Relaxed structures: Cs2Na2OIBr

In Cs2Na2OIBr, every O atom was replaced by S or Se. Each began in the structure of Cs2Na2OIBr, and the atoms and the lattice relaxed within its symmetry.

Cs2Na2OIBr (I4mm), relaxed in LDA (CP2K):
{"group": "I4mm", "cell": {"a": 4.905, "c": 17.501}, "sites": [["Br", "2a", 0, 0, 0.3797], ["Cs", "2a", 0, 0, 0.1588], ["Cs", "2a", 0, 0, 0.8461], ["I", "2a", 0, 0, 0.6203], ["Na", "4b", 0, 0.5, 0.4976], ["O", "2a", 0, 0, 0]]}

Cs2Na2SIBr (I4mm), relaxed in PBEsol (our DFT code):
{"group": "I4mm", "cell": {"a": 5.266, "c": 19.474}, "sites": [["Br", "2a", 0, 0, 0.3598], ["Cs", "2a", 0, 0, 0.1709], ["Cs", "2a", 0, 0, 0.8346], ["I", "2a", 0, 0, 0.6298], ["Na", "4b", 0, 0.5, 0.0018], ["S", "2a", 0, 0, 0.0013]]}

Cs2Na2SeIBr (I4mm), relaxed in PBEsol (our DFT code):
{"group": "I4mm", "cell": {"a": 5.323, "c": 21.925}, "sites": [["Br", "2a", 0, 0, 0.3234], ["Cs", "2a", 0, 0, 0.1667], ["Cs", "2a", 0, 0, 0.8429], ["I", "2a", 0, 0, 0.6225], ["Na", "4b", 0, 0.5, 0.0221], ["Se", "2a", 0, 0, 0.0003]]}

Cs2Na2SeIBr (I4mm), relaxed in LDA (CP2K) (doubtful: it relaxed to a cell whose proportions differ from the given one's by over 8%):
{"group": "I4mm", "cell": {"a": 5.287, "c": 19.463}, "sites": [["Br", "2a", 0, 0, 0.3594], ["Cs", "2a", 0, 0, 0.1742], ["Cs", "2a", 0, 0, 0.8311], ["I", "2a", 0, 0, 0.6337], ["Na", "4b", 0, 0.5, 0.0001], ["Se", "2a", 0, 0, 0.0016]]}
